BaNi2O3 (Cmmm)

BaNi2O3 was modelled from BaCu2O3 (Cmmm; itself a constructed crystal) by replacing Cu by Ni.

Structure relaxed by PBEsol in the program VASP. Relaxed separately: the machine-learned potential PET-OMat-S.

Computing times, on virtual CPUs of a shared Intel Xeon server
Method | k-points | One run
PBEsol (VASP) | 10×10×10 | not given
PET-OMat-S | n/a | under 1 s on 1 CPU
PBEsol+DMFT (w2dynamics) | 10×8×10 | 28 min on 8 CPUs
One run is the wall time to compute the 6-atom cell from scratch, at fixed geometry with those k-points, plus any analysis of its bands, orbitals and charges, which differs between methods. DMFT's k-points and times are for primitive cells, which can have fewer atoms, and one run covers its bands and all the iterations of its loop.

PBEsol often misses the gap of magnetic compounds like this one. The density of states is a broadened average over interpolated bands, and can be 20% or more from the value at the Fermi level itself. The spins were started parallel, and another order may lie lower.

data_BaNi2O3
_symmetry_space_group_name_H-M 'Cmmm'
_symmetry_Int_Tables_number 65
_cell_length_a 3.733
_cell_length_b 11.511
_cell_length_c 3.969
_cell_angle_alpha 90
_cell_angle_beta 90
_cell_angle_gamma 90
loop_
_atom_site_label
_atom_site_fract_x
_atom_site_fract_y
_atom_site_fract_z
O1 0 0.5 0.5
O2 0 0.179 0.5
Ni1 0 0.3396 0.5
Ba1 0 0 0

Formation energy (eV/atom): PBEsol gives −1.457
Spin moment per atom (μB): PBEsol gives 0.08
Volume per atom (Å³): PBEsol gives 14.21, PET-OMat-S gives 15.22
Density of states at E_F (states/eV per atom): PBEsol gives 0.71

It has no band gap in PBEsol, and the states at the Fermi level are mainly Ni d and O p. Dynamical mean-field theory (PBEsol+DMFT in w2dynamics; U = 8.9 eV and J = 0.93 eV on Ni d; a static U of 8 eV on O p) describes the paramagnet at 600 K. Such results depend on U and J, and a gap is typically 0.6 eV off. The paramagnet is an insulator, whose states are 42% Ni d just below the gap and 67% just above. It has a gap of about 1.0 eV and unscreened d moments of up to 1.8 μB.

At 0 K, PET-OMat-S finds it unstable against strain.